Relaxed surfaces of Pd4BiPt2Au3 (I4/mmm)

Miller indices refer to the conventional cell with roughly a = 4.0 Å, c = 40.7 Å. A slab's termination, or an adsorbate's site, needn't be the most stable one. Unless it was free, the lattice is the bulk crystal's, which may come from another functional.

A (001) slab with Bi2Pd2 beyond the crystal's formula (6 Au, 4 Bi, 10 Pd and 4 Pt atoms), relaxed in r2SCAN+rVV10:
24
Lattice="4.0117 0 0 0 4.0117 0 0 0 38.8521" pbc="T T F"
Bi 0 0 7.385
Pd 2.006 0 9.227
Pd 0 2.006 9.227
Pd 0 0 11.306
Bi 2.006 2.006 11.378
Pd 2.006 0 13.378
Pd 0 2.006 13.378
Pt 0 0 15.286
Pt 2.006 2.006 15.31
Au 2.006 0 17.314
Au 0 2.006 17.314
Au 0 0 19.436
Au 2.006 2.006 19.416
Au 2.006 0 21.538
Au 0 2.006 21.538
Pt 0 0 23.542
Pt 2.006 2.006 23.566
Pd 2.006 0 25.474
Pd 0 2.006 25.474
Bi 0 0 27.474
Pd 2.006 2.006 27.546
Pd 2.006 0 29.625
Pd 0 2.006 29.625
Bi 2.006 2.006 31.467

A (001) slab with Au6Bi2Pd2Pt4 beyond the crystal's formula (24 Au, 8 Bi, 26 Pd and 16 Pt atoms), relaxed in r2SCAN+rVV10:
74
Lattice="4.0117 0 0 0 8.0233 0 0 0 51.1233" pbc="T T F"
Bi 2.006 2.012 7.423
Bi 2.006 6.012 7.423
Pd 0 0 7.468
Pd 2.006 4.012 9.302
Pd 2.006 0 9.399
Pd 0 2.054 9.351
Pd 0 5.97 9.351
Pt 0 0 11.278
Pt 2.006 2.025 11.265
Pt 0 4.012 11.267
Pt 2.006 5.998 11.265
Au 2.006 0 13.278
Au 0 2.007 13.285
Au 2.006 4.012 13.293
Au 0 6.016 13.285
Au 0 0 15.394
Au 2.006 2.003 15.393
Au 0 4.012 15.397
Au 2.006 6.02 15.393
Au 2.006 0 17.503
Au 0 2.005 17.503
Au 2.006 4.012 17.502
Au 0 6.018 17.503
Pt 0 0 19.499
Pt 2.006 2.007 19.533
Pt 0 4.012 19.499
Pt 2.006 6.017 19.533
Pd 2.006 0 21.437
Pd 0 2.006 21.438
Pd 2.006 4.012 21.437
Pd 0 6.018 21.438
Bi 0 0 23.422
Bi 0 4.012 23.425
Pd 2.006 2.006 23.538
Pd 2.006 6.017 23.538
Pd 2.006 0 25.562
Pd 0 2.006 25.562
Pd 2.006 4.012 25.562
Pd 0 6.018 25.562
Pd 2.006 2.006 27.585
Pd 2.006 6.017 27.585
Bi 0 0 27.701
Bi 0 4.012 27.699
Pd 2.006 0 29.687
Pd 0 2.006 29.686
Pd 2.006 4.012 29.686
Pd 0 6.018 29.686
Pt 0 0 31.624
Pt 2.006 2.007 31.59
Pt 0 4.012 31.625
Pt 2.006 6.017 31.59
Au 2.006 0 33.621
Au 0 2.005 33.621
Au 2.006 4.012 33.621
Au 0 6.018 33.621
Au 0 0 35.729
Au 2.006 2.003 35.73
Au 0 4.012 35.726
Au 2.006 6.02 35.73
Au 2.006 0 37.845
Au 0 2.007 37.839
Au 2.006 4.012 37.83
Au 0 6.016 37.839
Pt 0 0 39.845
Pt 2.006 2.025 39.859
Pt 0 4.012 39.856
Pt 2.006 5.998 39.859
Pd 2.006 0 41.724
Pd 0 2.054 41.772
Pd 2.006 4.012 41.821
Pd 0 5.97 41.772
Pd 0 0 43.655
Bi 2.006 2.012 43.7
Bi 2.006 6.012 43.7

A (001) slab with Au3BiPt2 beyond the crystal's formula (12 Au, 4 Bi, 12 Pd and 8 Pt atoms), relaxed in r2SCAN+rVV10:
36
Lattice="4.0117 0 0 0 4.0117 0 0 0 50.8794" pbc="T T F"
Bi 0 0 7.417
Pd 2.006 0 9.24
Pd 0 2.006 9.24
Pt 0 0 11.155
Pt 2.006 2.006 11.17
Au 2.006 0 13.175
Au 0 2.006 13.175
Au 0 0 15.283
Au 2.006 2.006 15.282
Au 2.006 0 17.389
Au 0 2.006 17.389
Pt 0 0 19.418
Pt 2.006 2.006 19.382
Pd 2.006 0 21.32
Pd 0 2.006 21.32
Bi 2.006 2.006 23.306
Pd 0 0 23.416
Pd 2.006 0 25.44
Pd 0 2.006 25.44
Pd 0 0 27.464
Bi 2.006 2.006 27.573
Pd 2.006 0 29.559
Pd 0 2.006 29.559
Pt 0 0 31.461
Pt 2.006 2.006 31.498
Au 2.006 0 33.491
Au 0 2.006 33.491
Au 0 0 35.596
Au 2.006 2.006 35.598
Au 2.006 0 37.704
Au 0 2.006 37.704
Pt 0 0 39.725
Pt 2.006 2.006 39.709
Pd 2.006 0 41.64
Pd 0 2.006 41.64
Bi 0 0 43.463

A (001) slab with Bi8Pd16Pt4 beyond the crystal's formula (12 Au, 12 Bi, 32 Pd and 12 Pt atoms), relaxed in r2SCAN+rVV10:
68
Lattice="4.0117 0 0 0 8.0233 0 0 0 46.9354" pbc="T T F"
Bi 0 7.389 6.451
Bi 2.006 2.263 7.001
Pt 0 4.094 7.226
Pt 2.006 5.831 7.253
Pd 2.006 0.1 8.814
Pd 0 2.034 9.121
Pd 0 6.093 9.17
Pd 2.006 4.031 9.283
Bi 0 0.044 11.062
Bi 0 4.039 11.221
Pd 2.006 1.964 11.255
Pd 2.006 6.102 11.272
Pd 2.006 0.006 13.293
Pd 0 1.998 13.276
Pd 2.006 4.01 13.281
Pd 0 6.037 13.28
Pd 2.006 2.014 15.301
Pd 2.006 6.016 15.302
Bi 0 0.007 15.432
Bi 0 4.018 15.44
Pd 2.006 0.002 17.413
Pd 0 2.006 17.415
Pd 2.006 4.013 17.418
Pd 0 6.023 17.414
Pt 2.006 2.007 19.327
Pt 2.006 6.02 19.326
Pt 0 0.001 19.351
Pt 0 4.014 19.351
Au 2.006 0.001 21.357
Au 0 2.007 21.356
Au 2.006 4.013 21.357
Au 0 6.019 21.357
Au 0 0 23.462
Au 2.006 2.006 23.473
Au 0 4.011 23.462
Au 2.006 6.017 23.473
Au 0 2.005 25.579
Au 2.006 4.011 25.579
Au 0 6.016 25.579
Au 2.006 8.022 25.579
Pt 2.006 2.004 27.584
Pt 0 4.011 27.609
Pt 2.006 6.016 27.585
Pt 0 8.021 27.609
Pd 0 2.004 29.518
Pd 2.006 4.011 29.52
Pd 0 6.015 29.523
Pd 2.006 8.018 29.521
Bi 2.006 2 31.495
Bi 2.006 6.011 31.503
Pd 0 0.002 31.633
Pd 0 4.004 31.634
Pd 0 6.011 33.642
Pd 0 2.007 33.654
Pd 2.006 4.019 33.659
Pd 2.006 8.004 33.656
Bi 2.006 1.979 35.714
Pd 0 4.053 35.68
Pd 0 7.938 35.663
Bi 2.006 5.974 35.873
Pd 0 1.987 37.653
Pd 2.006 3.983 37.815
Pd 2.006 7.948 37.765
Pd 0 5.917 38.122
Pt 0 0.187 39.682
Pt 2.006 1.923 39.709
Bi 0 3.754 39.935
Bi 2.006 6.652 40.484

A (001) slab with Bi4Pd8Pt2 beyond the crystal's formula (6 Au, 6 Bi, 16 Pd and 6 Pt atoms), relaxed in r2SCAN+rVV10:
34
Lattice="4.0117 0 0 0 4.0117 0 0 0 46.9354" pbc="T T F"
Bi 2.006 2.006 6.891
Pt 0 0 7.208
Pd 2.006 0 9.139
Pd 0 2.006 9.139
Bi 0 0 11.177
Pd 2.006 2.006 11.244
Pd 2.006 0 13.281
Pd 0 2.006 13.281
Pd 2.006 2.006 15.297
Bi 0 0 15.451
Pd 2.006 0 17.418
Pd 0 2.006 17.418
Pt 2.006 2.006 19.33
Pt 0 0 19.354
Au 2.006 0 21.357
Au 0 2.006 21.357
Au 0 0 23.463
Au 2.006 2.006 23.473
Au 2.006 0 25.578
Au 0 2.006 25.578
Pt 0 0 27.606
Pt 2.006 2.006 27.582
Pd 2.006 0 29.517
Pd 0 2.006 29.517
Bi 2.006 2.006 31.485
Pd 0 0 31.638
Pd 2.006 0 33.655
Pd 0 2.006 33.655
Pd 0 0 35.691
Bi 2.006 2.006 35.759
Pd 2.006 0 37.797
Pd 0 2.006 37.797
Pt 2.006 2.006 39.728
Bi 0 0 40.045

A (001) slab with Au4Bi2Pd8 beyond the crystal's formula (10 Au, 4 Bi, 16 Pd and 4 Pt atoms), relaxed in r2SCAN+rVV10:
34
Lattice="4.0117 0 0 0 4.0117 0 0 0 46.9354" pbc="T T F"
Au 0 0 7.148
Au 2.006 2.006 7.227
Pd 2.006 0 9.177
Pd 0 2.006 9.177
Bi 0 0 11.144
Pd 2.006 2.006 11.278
Pd 2.006 0 13.289
Pd 0 2.006 13.289
Pd 2.006 2.006 15.306
Bi 0 0 15.439
Pd 2.006 0 17.416
Pd 0 2.006 17.416
Pt 2.006 2.006 19.327
Pt 0 0 19.354
Au 2.006 0 21.356
Au 0 2.006 21.356
Au 0 0 23.461
Au 2.006 2.006 23.475
Au 2.006 0 25.579
Au 0 2.006 25.579
Pt 0 0 27.609
Pt 2.006 2.006 27.582
Pd 2.006 0 29.519
Pd 0 2.006 29.519
Bi 2.006 2.006 31.497
Pd 0 0 31.629
Pd 2.006 0 33.646
Pd 0 2.006 33.646
Pd 0 0 35.657
Bi 2.006 2.006 35.791
Pd 2.006 0 37.758
Pd 0 2.006 37.758
Au 0 0 39.709
Au 2.006 2.006 39.787
